Relaxed structures from a DFT study of interstitial H near the interface of Al2O3 on Si(001)

They can include metastable forms and reference structures, such as a clean host or a free molecule. Learned potentials proposed many of the starting structures, and made any amorphous part.

A periodic cell (Al108H9O186Si208, charge +1), relaxed in HSE06:
511
Lattice="10.8885 10.8885 0 -10.8885 10.8885 0 0.0498 0.3116 31.9149" pbc="T T T"
O 1.42 4.23 0.063
O -6.875 7.066 0.14
O 4.019 7.088 0.115
O 1.428 15.121 0.081
Si 0.224 5.298 0.54
Si -5.781 5.909 0.545
Si 5.09 5.918 0.534
Si -4.891 10.428 0.499
Si 5.994 10.433 0.51
Si -2.523 13.462 0.536
Si 0.256 16.206 0.543
Si -2.528 2.597 0.561
Si -0.223 0.457 0.711
Si 2.539 3.188 0.714
Si 3.027 8.247 0.72
Si -3.163 8.771 0.655
Si 7.718 8.775 0.673
Si -0.193 11.347 0.68
Si 2.548 14.066 0.721
Si -7.869 8.209 0.754
Si -4.096 6.981 1.847
Si 1.371 6.961 1.814
Si 6.778 6.979 1.849
Si -4.022 12.229 1.838
Si 6.869 12.228 1.847
Si -1.35 15.08 1.841
Si -1.338 4.179 1.888
Si -1.401 9.713 1.884
Si 9.475 9.708 1.914
Si 1.379 17.833 1.877
Si 1.413 1.554 1.979
Si 4.091 4.343 1.985
Si -6.599 9.679 1.987
Si 4.295 9.672 2.002
Si 1.416 12.441 1.983
Si 4.104 15.22 1.989
Si -2.698 5.602 3.178
Si 0.026 8.323 3.178
Si -8.058 11.043 3.243
Si 2.835 11.043 3.246
Si -5.378 13.731 3.151
Si 5.515 13.724 3.165
Si -2.7 16.492 3.164
Si 0.022 19.214 3.205
Si -0.012 2.864 3.336
Si 2.698 5.663 3.318
Si -0.01 13.773 3.31
Si 2.72 16.528 3.345
Si -5.364 8.274 3.371
Si 5.526 8.274 3.385
Si -2.687 11.035 3.351
Si 8.192 11.037 3.373
Si -4.039 15.108 4.543
Si -4.039 4.221 4.553
Si 1.373 4.252 4.649
Si -1.338 6.967 4.565
Si -9.473 9.68 4.569
Si 1.411 9.677 4.557
Si -6.737 12.431 4.598
Si 4.15 12.427 4.606
Si -1.345 17.849 4.572
Si -1.332 1.51 4.701
Si -6.783 6.966 4.689
Si 4.093 6.962 4.682
Si -4.018 9.65 4.7
Si 6.868 9.644 4.717
Si -1.333 12.411 4.677
Si 1.369 15.134 4.657
Si 0.068 0.133 5.977
Si -2.704 2.901 5.994
Si 2.766 2.879 5.968
Si -5.396 5.565 5.96
Si 0.014 5.622 5.977
Si 5.489 5.566 5.951
Si -8.144 8.342 5.996
Si -2.651 8.293 6.013
Si 2.74 8.344 5.991
Si 8.237 8.289 6.023
Si 0.066 11.029 5.959
Si -5.405 11.054 5.99
Si 5.481 11.053 6
Si -2.704 13.79 5.985
Si 2.764 13.762 5.974
Si 0.014 16.509 5.982
Si 1.413 1.506 7.336
Si 4.13 4.23 7.323
Si -1.332 4.255 7.346
Si -4.041 6.929 7.339
Si 6.842 6.925 7.339
Si 1.392 6.972 7.344
Si -6.776 9.693 7.348
Si -1.286 9.68 7.334
Si 4.107 9.69 7.35
Si 9.604 9.671 7.346
Si 1.409 12.389 7.335
Si -1.335 15.14 7.345
Si 4.127 15.12 7.326
Si 1.392 17.86 7.347
Si -4.044 12.415 7.353
Si 6.843 12.414 7.36
Si 0.034 2.87 8.688
Si -2.68 5.599 8.72
Si 2.777 5.597 8.681
Si -5.403 8.313 8.688
Si 0.05 8.336 8.71
Si 5.482 8.311 8.688
Si -8.133 11.037 8.715
Si -2.654 11.042 8.688
Si 2.751 11.034 8.716
Si 8.235 11.04 8.693
Si -5.414 13.778 8.7
Si 0.032 13.756 8.688
Si 5.473 13.778 8.703
Si -2.683 16.485 8.719
Si 2.776 16.485 8.685
Si 0.053 19.22 8.719
Si 1.407 4.236 10.029
Si -4.017 9.672 10.036
Si 6.869 9.67 10.036
Si -6.766 12.405 10.039
Si 4.119 12.404 10.039
Si 1.404 15.122 10.029
Si -1.315 1.511 10.085
Si -4.042 4.235 10.065
Si -6.751 6.946 10.064
Si 4.136 6.944 10.065
Si -1.321 6.991 10.052
Si -9.491 9.682 10.094
Si 1.394 9.68 10.094
Si -1.316 12.399 10.085
Si -4.042 15.121 10.066
Si -1.323 17.875 10.054
Si -2.709 2.864 11.436
Si 2.747 2.854 11.389
Si -5.352 5.617 11.44
Si 0.049 5.62 11.366
Si -8.123 8.299 11.42
Si -2.674 8.328 11.441
Si 2.763 8.298 11.419
Si 8.213 8.326 11.441
Si -5.362 11.07 11.363
Si 5.524 11.069 11.362
Si 2.745 13.741 11.39
Si -2.71 13.751 11.437
Si -5.353 16.504 11.44
Si 0.048 16.506 11.368
Si 0.032 0.146 11.475
Si 0.031 11.033 11.476
Si -1.344 4.297 12.698
Si -6.699 9.69 12.668
Si 4.187 9.689 12.668
Si -6.725 15.072 12.693
Si 4.163 15.072 12.69
Si -1.346 15.183 12.701
Si 1.407 1.524 12.811
Si 1.385 6.938 12.78
Si 9.524 9.688 12.848
Si -4.055 12.379 12.832
Si 1.405 12.411 12.812
Si 6.833 12.378 12.829
Si 1.384 17.827 12.779
Si -3.983 6.968 12.851
Si -1.363 9.688 12.851
Si -3.984 17.855 12.851
Si 2.826 5.523 14.008
Si 2.825 16.412 14.007
Si -0.047 2.948 14.054
Si -5.359 8.425 14.101
Si 5.527 8.423 14.101
Si -8.024 10.995 14.057
Si 2.864 10.993 14.058
Si -0.047 13.835 14.056
Si -2.604 5.575 14.222
Si -0.007 8.279 14.164
Si -5.433 13.76 14.166
Si 5.454 13.76 14.162
Si -2.606 16.462 14.223
Si -0.008 19.169 14.161
Si -2.735 11.043 14.272
Si 8.153 11.043 14.269
Si -6.732 6.97 15.259
Si 4.158 6.968 15.261
Si 1.444 4.193 15.358
Si -9.441 9.671 15.355
Si 1.45 9.668 15.359
Si 1.444 15.082 15.357
Si -1.388 1.66 15.513
Si 4.105 12.37 15.549
Si -1.388 12.548 15.518
Si -4.046 15.09 15.529
Si 6.842 15.089 15.522
Si -6.783 12.369 15.55
Si -1.284 6.944 15.68
Si -4.114 9.689 15.707
Si 6.773 9.689 15.705
Si -1.286 17.833 15.678
Si 0.47 0.606 16.392
Si 0.472 11.493 16.393
Si -5.185 5.906 16.639
Si 5.703 5.906 16.645
Si 2.679 8.131 16.617
Si -8.728 13.176 16.556
Si 2.16 13.177 16.556
Si 2.677 19.023 16.612
Si 0.524 5.804 16.76
Si 0.523 16.695 16.757
Si -2.91 8.107 17.022
Si -2.928 13.619 17.042
Si 7.958 13.62 17.036
Si -2.911 18.997 17.02
Si -5.284 11.326 17.082
Si 5.603 11.326 17.08
O 1.573 17.908 17.147
O 1.574 7.017 17.152
O -4.033 6.917 17.278
O -4.035 17.809 17.284
O -3.915 12.275 17.503
O 6.973 12.275 17.499
H 0.161 0.318 17.823
H 4.928 5.35 17.77
O -7.302 8.718 17.798
O 3.592 8.707 17.804
H 0.165 11.204 17.824
H 4.929 16.237 17.764
O 2.181 2.357 18.22
O 0.443 5.043 18.211
O 2.178 13.247 18.219
O 0.441 15.936 18.208
O -2.371 8.757 18.393
O 8.519 8.762 18.387
O -2.608 3.346 18.469
O -2.603 14.231 18.476
O -5.681 11.267 18.719
O 5.207 11.268 18.718
Al 1.077 3.624 19.245
Al 1.067 14.514 19.242
O -9.403 10.034 19.289
O 1.487 10.032 19.293
Al -9.273 11.742 19.278
Al 1.61 11.741 19.276
Al -3.858 11.78 19.4
Al 7.031 11.782 19.395
Al -7.162 8.267 19.453
Al 3.727 8.264 19.46
O 2.513 4.667 19.6
O -5.464 7.609 19.614
O 5.424 7.6 19.639
O -2.101 11.495 19.605
O 8.787 11.498 19.6
O 2.503 15.554 19.602
O 0.353 2.052 19.689
O 0.347 12.941 19.684
Al 1.165 6.042 19.752
O -5.46 15.581 19.838
O 5.416 15.582 19.831
Al 1.162 16.931 19.752
O -2.973 5.612 19.856
Al -2.241 9.637 19.929
Al 8.648 9.636 19.924
O -2.963 16.494 19.872
Al -4.634 6.151 20.039
O 2.244 7.473 20.007
O 2.244 18.363 20
Al -3.26 3.775 20.136
O -0.198 7.196 20.095
Al -3.253 14.66 20.145
Al -4.622 17.036 20.065
O -0.196 18.088 20.101
O -3.98 10.171 20.316
O 6.914 10.172 20.313
O -4.3 13.179 20.32
O 6.581 13.181 20.311
Al 0.852 19.666 20.349
Al 0.854 8.776 20.356
Al -6.434 11.1 20.398
Al 4.449 11.108 20.398
O -7.979 11.943 20.489
O 2.903 11.946 20.49
Al -1.053 1.602 20.623
Al 3.914 4.421 20.582
O 0.301 4.665 20.583
Al -1.052 12.486 20.627
Al 3.906 15.307 20.581
O 0.285 15.558 20.578
Al -1.774 6.637 20.691
O -6.6 9.408 20.686
O 4.288 9.415 20.683
Al -1.765 17.516 20.708
O -0.723 9.615 20.814
O -0.726 20.507 20.811
Al -4.863 8.72 20.961
Al 6.022 8.733 20.959
O -2.816 8.108 21.081
O -2.816 18.99 21.081
O -1.82 3.133 21.152
O -1.815 14.016 21.165
O -6.743 13.919 21.638
O 4.137 13.917 21.638
O -4.771 6.602 21.791
O 6.129 6.581 21.817
O -5.665 11.62 21.92
O 5.23 11.617 21.918
O -0.28 0.923 22.044
O 3.418 5.486 22.016
O -0.271 11.809 22.04
O 3.412 16.377 22.013
Al -0.462 4.447 22.134
O 1.378 9.194 22.118
Al -8.046 12.77 22.056
Al 2.821 12.776 22.054
Al -5.027 13.382 22.065
Al 5.858 13.382 22.057
O -3.948 14.931 22.07
O 6.934 14.937 22.052
Al -0.452 15.313 22.14
O 1.373 20.086 22.109
O -1.805 5.697 22.221
O -1.793 16.58 22.241
O 1.552 3.081 22.396
O 1.538 13.983 22.391
Al -0.238 10.028 22.518
Al -0.243 20.916 22.514
O -4.677 9.132 22.732
O 6.217 9.129 22.729
Al 4.661 17.35 22.749
Al 4.666 6.452 22.767
Al -2.676 8.44 22.881
Al 8.2 8.432 22.88
Al -4.229 10.924 22.906
Al 6.668 10.925 22.903
O -3.525 12.549 22.919
O 7.372 12.549 22.903
Al -2.559 3.115 22.957
Al 2.175 4.629 22.971
Al -2.558 13.997 22.974
Al 2.181 15.516 22.977
Al -3.661 5.573 23.086
O 0.722 5.592 23.054
Al -3.659 16.454 23.107
O 0.724 16.471 23.06
O -0.89 8.302 23.187
O -0.898 19.186 23.181
O -6.903 7.964 23.253
O 3.994 7.955 23.264
O -2.551 10.207 23.263
O 8.338 10.198 23.277
O -8.694 11.74 23.318
O 2.181 11.754 23.324
O -0.812 3.171 23.423
Al -8.465 8.75 23.396
Al 2.435 8.754 23.408
O -0.813 14.044 23.441
Al 0.443 1.818 23.479
Al 0.436 12.685 23.502
Al 0.024 6.986 23.94
Al 0.014 17.865 23.927
O -3.228 7.146 23.951
O -5.595 13.612 23.982
O 5.307 13.614 23.969
O -5.398 16.45 24.013
O 5.493 16.459 23.987
O -3.225 18.034 23.971
O -0.144 10.819 24.244
O -0.135 21.69 24.244
O -2.922 4.351 24.297
Al -5.9 9.159 24.271
Al 4.989 9.165 24.278
O -2.915 15.236 24.318
O 2.986 4.137 24.439
O 3.001 15.025 24.442
O -5.185 10.816 24.489
O 5.735 10.816 24.493
O 1.475 7.826 24.573
O 1.467 18.705 24.557
O 3.203 9.733 24.734
Al -6.141 15.082 24.713
Al 4.768 15.088 24.699
O -7.715 9.7 24.77
Al 9.147 10.45 24.84
Al -1.755 10.473 24.838
Al -8.751 11.332 25.068
Al 2.153 11.317 25.079
Al -5.811 12.304 25.097
Al 5.094 12.304 25.083
O 1.047 2.047 25.274
O 1.062 12.934 25.29
O -0.621 6.155 25.354
O -0.609 17.042 25.364
Al -2.01 5.073 25.578
Al -3.479 7.679 25.633
O -5.165 8.291 25.645
Al -1.999 15.952 25.598
Al 7.414 7.674 25.655
O 5.728 8.293 25.658
O -2.327 9.038 25.706
O 8.601 9.016 25.736
O -7.445 12.448 25.69
O 3.463 12.444 25.675
Al 2.325 3.144 25.844
Al 2.358 14.012 25.837
Al 2.065 19.361 26.137
Al 2.013 8.438 26.189
O 8.562 11.443 26.22
O -2.351 11.476 26.196
O -3.152 6.109 26.439
O -9.46 10.247 26.43
O 1.445 10.22 26.442
O -6.409 15.206 26.494
O 4.534 15.226 26.477
O -3.141 16.988 26.461
O 1.845 4.881 26.587
O -5.022 12.882 26.586
O 5.892 12.886 26.564
O 1.889 15.771 26.61
O 3.492 18.324 26.744
O -1.021 4.234 26.804
O 3.481 7.421 26.762
O -0.99 15.118 26.818
Al 0.279 5.746 26.916
Al 0.32 16.623 26.89
Al 3.39 5.687 27.062
Al 3.457 16.593 27.055
O 0.815 7.515 27.181
Al -3.529 12.26 27.196
Al 7.367 12.253 27.196
O 0.843 18.44 27.164
Al -5.673 8.116 27.419
Al 5.187 8.105 27.423
Al -2.657 9.762 27.358
Al 8.221 9.768 27.363
O -3.638 8.297 27.686
O 7.266 8.292 27.695
Al -10.499 10.923 27.684
Al 0.421 10.869 27.749
O -8.167 13.739 27.728
Al -6.172 13.735 27.692
O 2.789 13.761 27.704
Al 4.759 13.751 27.68
O -0.945 9.735 27.944
Al -1.216 3.015 28.003
Al -1.202 13.882 28.007
O -0.925 20.641 27.995
Al -3.258 6.596 28.162
O -3.831 10.893 28.237
O 7.067 10.889 28.242
O 7.972 13.54 28.179
O -2.911 13.553 28.175
Al -3.281 17.478 28.181
O -0.267 1.553 28.324
O -5.224 6.538 28.252
O 5.668 6.536 28.273
O -0.267 12.421 28.345
Al -0.286 19.03 28.343
O -6.201 9.42 28.382
O 4.703 9.421 28.388
O -1.438 6.897 28.529
Al -0.237 8.147 28.467
O -1.451 17.799 28.548
O 0.508 5.212 28.682
O 0.535 16.16 28.666
Al 1.9 4.173 28.827
O 3.319 5.25 28.838
O -6.486 12.22 28.791
O 4.456 12.244 28.788
Al 1.929 15.098 28.76
O 3.345 16.171 28.83
O -9.149 10.881 28.943
O 1.812 10.966 28.935
Al -8.214 12.394 28.945
Al 2.729 12.445 28.945
O -5.278 14.659 28.955
O 5.624 14.668 28.959
Al -5.43 10.744 29.13
Al 5.463 10.748 29.139
O -2.916 5.235 29.287
O -2.896 16.126 29.315
Al 4.997 5.391 29.42
Al 5.022 16.289 29.418
Al -3.596 14.538 29.529
Al 7.304 14.535 29.539
Al -1.069 5.43 29.626
Al -1.037 16.313 29.614
O -0.998 3.524 29.695
O -0.948 14.438 29.693
O 1.666 13.626 29.839
O 1.633 2.669 29.882
O 0.568 8.623 29.861
O 0.433 19.394 29.944
Al -0.057 2.097 30.197
Al 0.002 12.986 30.174
Al -9.548 9.964 30.406
Al 1.415 9.963 30.376
H 0.272 18.627 30.552
O -5.203 10.905 30.848
O 5.71 10.909 30.855
O -10.545 11.299 31.044
O 0.429 11.355 31.039
O -5.374 16.445 31.036
O 5.525 16.456 31.038
O -3.346 14.042 31.14
O -0.409 17.076 31.098
O -0.594 6.022 31.176
H -2.693 8.704 31.188
H 8.209 8.712 31.209
O 7.537 14.062 31.164
O -8.38 9.466 31.485
O 2.615 9.611 31.509
H 3.384 13.749 31.542
H -7.504 13.754 31.543
O -1.1 2.005 31.891
O -1.094 12.889 31.878
